Relaxed structures: P42/mnm GeO2(110) on Pnma LaYO3(001)

3 cells of GeO2(110) on 1 of LaYO3(001), with [1-10] along [100]; the film is strained by −1.6% and −2.4% in the plane and +0.7% along its normal. The learned potential PET-MAD placed the film on the substrate, for up to three pairs of terminations. DFT then relaxed up to 6 Å on each side of the interface, with the rest of the substrate held and the rest of the film rigid, and the same atoms of each slab alone.

The interface (36 Ge, 14 La, 114 O and 14 Y atoms), relaxed in r2SCAN+rVV10:
178
Lattice="6.0746 0 0 0 8.4871 0 0 0 51.84" pbc="T T F"
O 2.26 0.183 6.713
O 2.263 4.059 6.717
O 0.551 6.366 7.125
La 2.94 6.367 7.24
La 3.257 2.121 7.42
Y 0.226 4.265 7.576
Y 0.224 8.466 7.576
O 5.654 2.121 7.717
O 4.309 4.893 8.613
O 4.305 7.842 8.607
O 1.014 4.527 9.533
O 1.011 8.207 9.533
O 2.721 2.122 9.659
La 5.748 6.364 10.295
Y 3.072 4.263 10.391
Y 3.071 8.466 10.391
La 0.363 2.122 10.57
O 3.391 6.366 11.175
O 4.896 0.587 11.549
O 4.896 3.657 11.549
O 1.859 0.587 12.23
O 1.859 3.657 12.23
O 0.364 6.365 12.593
La 3.339 2.122 13.263
Y 0 0 13.356
Y 0 4.244 13.356
La 2.735 6.365 13.449
O 5.711 2.122 14.12
O 4.215 4.83 14.483
O 4.215 7.901 14.483
O 1.178 4.83 15.164
O 1.178 7.901 15.164
O 2.674 2.122 15.526
La 5.772 6.365 16.197
Y 3.037 0 16.29
Y 3.037 4.244 16.29
La 0.302 2.122 16.383
O 3.401 6.365 17.054
O 4.896 0.587 17.416
O 4.896 3.657 17.416
O 1.859 0.587 18.098
O 1.859 3.657 18.098
O 0.364 6.365 18.46
La 3.339 2.122 19.131
Y 0 0 19.224
Y 0 4.244 19.224
La 2.735 6.365 19.317
O 5.711 2.122 19.988
O 4.215 4.83 20.35
O 4.215 7.901 20.35
O 1.262 4.84 20.975
O 1.259 7.894 20.978
O 2.697 2.12 21.505
La 5.784 6.364 22.065
Y 3.062 4.251 22.154
Y 3.062 8.476 22.157
La 0.246 2.116 22.251
O 3.344 6.363 22.933
O 5.149 0.224 23.025
O 5.149 4.013 23.021
O 1.978 0.463 24.134
O 1.979 3.78 24.133
O 0.379 6.362 24.405
Y 6.021 0.007 25.041
Y 6.018 4.231 25.035
O 5.326 2.118 25.082
La 2.707 6.359 25.113
La 3.085 2.124 25.284
O 4.203 4.789 26.231
O 4.207 7.919 26.232
O 1.291 2.107 27.001
O 1.238 4.916 26.975
O 1.238 7.787 26.976
Ge 4.268 4.922 28.027
Ge 4.269 7.781 28.027
O 3.075 6.351 28.129
Ge 1.268 0.706 28.213
O 5.473 0.74 28.165
O 3.138 0.775 28.175
O 3.138 3.439 28.17
Ge 1.267 3.51 28.212
O 5.473 3.476 28.164
Ge 1.207 6.351 28.202
O 5.44 6.351 28.18
Ge 4.344 2.107 28.523
O 1.251 4.926 29.44
O 1.25 7.776 29.441
O 1.238 2.108 29.474
O 4.274 4.911 30.098
O 4.275 7.791 30.098
O 4.291 2.108 30.251
O 0.057 6.348 31.348
Ge 4.28 6.351 31.279
O 0.059 0.686 31.368
O 2.429 0.69 31.373
Ge 4.281 0.654 31.414
Ge 1.242 2.105 31.376
O 0.058 3.524 31.369
O 2.429 3.52 31.372
Ge 4.281 3.561 31.414
Ge 1.245 4.934 31.355
O 2.43 6.348 31.362
Ge 1.245 7.763 31.355
O 4.279 2.107 32.59
O 4.279 4.937 32.59
O 4.279 7.766 32.59
O 1.244 2.107 33.276
O 1.244 4.936 33.276
O 1.244 7.765 33.276
Ge 1.244 0.693 34.501
O 3.097 0.69 34.501
O 5.465 0.697 34.498
Ge 4.281 2.107 34.5
Ge 1.244 3.522 34.501
O 3.097 3.519 34.501
O 5.465 3.526 34.498
Ge 4.281 4.936 34.5
O 3.097 6.348 34.501
Ge 1.244 6.351 34.501
O 5.465 6.355 34.498
Ge 4.281 7.765 34.5
O 1.242 2.107 35.724
O 1.242 4.937 35.724
O 1.242 7.766 35.724
O 4.281 2.107 36.409
O 4.281 4.936 36.409
O 4.281 7.765 36.409
O 0.059 0.69 37.634
O 2.428 0.697 37.631
Ge 4.281 0.693 37.634
Ge 1.244 2.107 37.633
O 0.059 3.519 37.634
O 2.428 3.526 37.631
Ge 4.281 3.522 37.634
Ge 1.244 4.936 37.633
O 0.059 6.348 37.634
O 2.428 6.355 37.631
Ge 4.281 6.351 37.634
Ge 1.244 7.765 37.633
O 4.279 2.107 38.857
O 4.279 4.937 38.857
O 4.279 7.766 38.857
O 1.244 2.107 39.542
O 1.244 4.936 39.542
O 1.244 7.765 39.542
Ge 1.244 0.692 40.707
Ge 1.244 3.521 40.707
Ge 1.244 6.35 40.707
O 3.084 0.693 40.77
O 5.478 0.693 40.767
Ge 4.28 2.107 40.833
O 3.084 3.522 40.77
O 5.478 3.522 40.767
Ge 4.28 4.936 40.833
O 3.084 6.351 40.77
O 5.478 6.351 40.767
Ge 4.28 7.765 40.833
O 1.244 2.107 41.957
O 1.244 4.936 41.957
O 1.244 7.765 41.957
O 4.283 2.107 42.71
O 4.283 4.936 42.71
O 4.283 7.765 42.71
Ge 1.243 2.108 43.745
Ge 1.243 4.937 43.745
Ge 1.243 7.766 43.745
O 0.112 0.695 44.059
O 2.374 0.695 44.055
Ge 4.281 0.694 44.089
O 0.112 3.524 44.059
O 2.374 3.524 44.055
Ge 4.281 3.523 44.089
O 0.112 6.353 44.059
O 2.374 6.353 44.055
Ge 4.281 6.352 44.089
O 4.278 2.108 45.175
O 4.278 4.938 45.175
O 4.278 7.766 45.175

The strained slab of P42/mnm GeO2(110) alone (36 Ge and 72 O atoms), relaxed in r2SCAN+rVV10:
108
Lattice="6.0746 0 0 0 8.4871 0 0 0 32" pbc="T T F"
O 1.224 2.105 6.881
O 1.223 4.935 6.881
O 1.224 7.764 6.881
Ge 1.224 0.691 7.959
O 3.126 0.691 8.024
O 5.397 0.691 8.024
Ge 1.224 3.52 7.958
O 3.124 3.519 8.023
O 5.398 3.52 8.023
Ge 1.223 6.349 7.959
O 3.125 6.348 8.023
O 5.396 6.348 8.023
Ge 4.261 2.106 8.317
Ge 4.261 4.933 8.317
Ge 4.261 7.763 8.317
O 1.224 2.106 9.353
O 1.222 4.934 9.352
O 1.222 7.763 9.353
O 4.262 2.106 10.107
O 4.262 4.934 10.107
O 4.262 7.763 10.107
Ge 1.225 2.106 11.219
Ge 1.225 4.935 11.219
Ge 1.225 7.764 11.219
O 0.028 0.691 11.302
O 2.424 0.691 11.3
O 0.028 3.52 11.301
O 2.423 3.52 11.299
O 0.028 6.35 11.3
O 2.423 6.349 11.298
Ge 4.263 0.691 11.357
Ge 4.263 3.52 11.357
Ge 4.263 6.349 11.357
O 4.262 2.106 12.525
O 4.262 4.935 12.525
O 4.262 7.764 12.525
O 1.226 2.106 13.21
O 1.226 4.935 13.21
O 1.226 7.764 13.21
Ge 1.226 0.692 14.435
O 3.079 0.689 14.435
O 5.447 0.695 14.432
Ge 4.263 2.106 14.434
Ge 1.226 3.521 14.435
O 3.079 3.518 14.435
O 5.447 3.524 14.432
Ge 4.263 4.935 14.434
Ge 1.226 6.35 14.435
O 3.079 6.347 14.435
O 5.447 6.354 14.432
Ge 4.263 7.764 14.434
O 1.224 2.106 15.658
O 1.224 4.935 15.658
O 1.224 7.764 15.658
O 4.263 2.106 16.343
O 4.263 4.935 16.343
O 4.263 7.764 16.343
O 0.042 0.689 17.568
O 2.41 0.695 17.565
Ge 4.263 0.692 17.568
Ge 1.226 2.106 17.568
O 0.042 3.518 17.568
O 2.41 3.524 17.565
Ge 4.263 3.521 17.568
Ge 1.226 4.935 17.568
O 0.042 6.347 17.568
Ge 4.263 6.35 17.568
O 2.41 6.354 17.565
Ge 1.226 7.764 17.568
O 4.262 2.106 18.791
O 4.262 4.935 18.791
O 4.262 7.764 18.791
O 1.226 2.106 19.476
O 1.226 4.935 19.476
O 1.226 7.764 19.476
Ge 1.226 0.691 20.641
Ge 1.226 3.52 20.641
Ge 1.226 6.349 20.641
O 3.066 0.691 20.704
O 5.46 0.691 20.701
O 3.066 3.52 20.704
O 5.46 3.52 20.701
O 3.066 6.349 20.704
O 5.46 6.349 20.701
Ge 4.263 2.105 20.767
Ge 4.263 4.934 20.767
Ge 4.263 7.763 20.767
O 1.226 2.105 21.891
O 1.226 4.934 21.891
O 1.226 7.763 21.891
O 4.266 2.105 22.644
O 4.266 4.934 22.644
O 4.266 7.763 22.644
Ge 1.226 2.107 23.68
Ge 1.226 4.936 23.68
Ge 1.226 7.765 23.68
O 0.095 0.693 23.993
O 2.357 0.693 23.989
Ge 4.263 0.692 24.023
O 0.095 3.522 23.993
O 2.357 3.522 23.989
Ge 4.263 3.521 24.023
O 0.095 6.351 23.993
O 2.357 6.351 23.989
Ge 4.263 6.35 24.023
O 4.26 2.107 25.11
O 4.26 4.936 25.11
O 4.26 7.765 25.11
